Relaxed structures: Pnma Ba3GeO(010) on Fm-3m NaCl(100)

1 cell of Ba3GeO(010) on 4 of NaCl(100), with [100] along [011]; the film is strained by +4.6% and +3.5% in the plane and −2.8% along its normal. The learned potential PET-MAD placed the film on the substrate, for up to three pairs of terminations. DFT then relaxed up to 6 Å on each side of the interface, with the rest of the substrate held and the rest of the film rigid, and the same atoms of each slab alone.

The interface (30 Ba, 28 Cl, 10 Ge, 28 Na and 10 O atoms), relaxed in r2SCAN+rVV10:
106
Lattice="7.8509 0 0 0 7.8509 0 0 0 60.48" pbc="T T F"
Cl 1.966 1.96 7.827
Cl 5.891 1.96 7.827
Cl 1.966 5.886 7.827
Cl 5.891 5.886 7.827
Na 0.003 3.925 7.933
Na 3.929 3.925 7.933
Na 0.003 7.85 7.933
Na 3.929 7.85 7.933
Na 1.974 1.968 10.64
Na 5.899 1.968 10.64
Na 1.974 5.893 10.64
Na 5.899 5.893 10.64
Cl 0.003 -0.001 10.672
Cl 3.928 -0.001 10.672
Cl 0.003 3.925 10.672
Cl 3.928 3.925 10.672
Na 0 0 13.439
Na 3.926 0 13.439
Cl 1.963 1.963 13.439
Cl 5.888 1.963 13.439
Na 0 3.926 13.439
Na 3.926 3.926 13.439
Cl 1.963 5.888 13.439
Cl 5.888 5.888 13.439
Cl 0 0 16.215
Cl 3.926 0 16.215
Na 1.963 1.963 16.215
Na 5.888 1.963 16.215
Cl 0 3.926 16.215
Cl 3.926 3.926 16.215
Na 1.963 5.888 16.215
Na 5.888 5.888 16.215
Na 0 0 18.99
Na 3.926 0 18.99
Cl 1.963 1.963 18.99
Cl 5.888 1.963 18.99
Na 0 3.926 18.99
Na 3.926 3.926 18.99
Cl 1.963 5.888 18.99
Cl 5.888 5.888 18.99
Cl 0.007 0.011 21.742
Cl 7.845 3.928 21.744
Cl 3.915 0.016 21.813
Na 1.984 1.99 21.769
Na 5.865 1.974 21.765
Cl 3.932 3.925 21.843
Na 1.991 5.872 21.793
Na 5.858 5.892 21.778
Na 7.815 4.032 24.416
Na 0.029 7.788 24.427
Cl 5.941 1.939 24.606
Cl 1.899 1.96 24.615
Cl 1.935 5.882 24.613
Cl 5.923 5.965 24.572
Na 3.89 7.798 24.603
Na 4.004 4.12 25.056
O 4.035 3.756 27.33
Ba 5.781 2.208 27.724
Ba 1.973 2.663 27.671
Ba 4.287 5.138 29.458
Ge 3.708 0.525 29.697
Ba 0.338 7.39 29.732
Ge 7.719 4.153 29.825
Ba 5.756 2.028 31.882
Ba 1.906 2.568 31.9
O 0.174 0.148 32.213
O 4.085 4.259 32.281
Ba 6.354 5.851 32.674
Ba 2.419 6.434 32.688
Ge 4.377 0.226 34.899
Ba 0 0.854 34.898
Ba 3.958 3.592 34.897
Ge 0.429 4.202 34.898
Ba 6.357 5.848 37.119
Ba 2.422 6.441 37.108
O 0.165 0.258 37.501
O 4.094 4.184 37.499
Ba 5.752 1.929 37.889
Ba 1.832 2.517 37.878
Ge 3.795 0.297 40.098
Ge 7.754 4.158 40.1
Ba 4.227 4.784 40.1
Ba 0.328 7.514 40.099
Ba 5.758 1.932 42.309
Ba 1.836 2.509 42.317
O 0.164 0.256 42.699
O 4.091 4.187 42.702
Ba 6.354 5.851 43.077
Ba 2.419 6.434 43.091
Ge 4.377 0.226 45.302
Ba 0 0.854 45.301
Ba 3.958 3.592 45.3
Ge 0.429 4.202 45.301
Ba 6.357 5.848 47.522
Ba 2.422 6.441 47.512
O 4.063 4.29 47.914
O 0.139 0.151 47.99
Ba 5.722 1.987 48.336
Ba 1.857 2.584 48.317
Ge 7.667 4.103 50.42
Ge 3.642 0.533 50.496
Ba 0.382 7.365 50.485
Ba 4.309 5.141 50.669
Ba 5.649 2.172 52.556
Ba 1.9 2.7 52.625
O 3.949 3.739 52.656

The strained slab of Pnma Ba3GeO(010) alone (30 Ba, 10 Ge and 10 O atoms), relaxed in r2SCAN+rVV10:
50
Lattice="7.8509 0 0 0 7.8509 0 0 0 38.4" pbc="T T F"
Ba 1.919 2.747 6.645
O 3.985 3.743 6.597
Ba 5.683 2.186 6.733
Ba 4.301 5.132 8.63
Ge 3.68 0.557 8.807
Ba 0.372 7.412 8.829
Ge 7.711 4.116 8.873
Ba 5.769 2.021 10.966
Ba 1.908 2.583 10.983
O 0.181 0.161 11.309
O 4.1 4.287 11.386
Ba 6.38 5.868 11.776
Ba 2.445 6.45 11.79
Ge 4.402 0.243 14.001
Ba 0.026 0.87 14
Ba 3.984 3.608 13.999
Ge 0.454 4.219 13.999
Ba 6.382 5.865 16.221
Ba 2.447 6.457 16.21
O 0.19 0.274 16.603
O 4.119 4.2 16.601
Ba 5.778 1.946 16.99
Ba 1.858 2.533 16.98
Ge 3.821 0.314 19.2
Ge 7.78 4.174 19.202
Ba 4.253 4.801 19.201
Ba 0.354 7.53 19.201
Ba 5.784 1.948 21.411
Ba 1.861 2.525 21.418
O 0.19 0.272 21.8
O 4.117 4.204 21.803
Ba 6.38 5.868 22.179
Ba 2.445 6.45 22.193
Ge 4.402 0.243 24.404
Ba 0.026 0.87 24.403
Ba 3.984 3.608 24.402
Ge 0.454 4.219 24.402
Ba 6.382 5.865 26.624
Ba 2.447 6.457 26.613
O 4.089 4.306 27.016
O 0.165 0.167 27.092
Ba 5.748 2.004 27.438
Ba 1.883 2.601 27.419
Ge 7.693 4.12 29.521
Ge 3.668 0.549 29.598
Ba 0.407 7.381 29.587
Ba 4.335 5.158 29.771
Ba 5.674 2.188 31.658
Ba 1.925 2.716 31.727
O 3.974 3.755 31.758
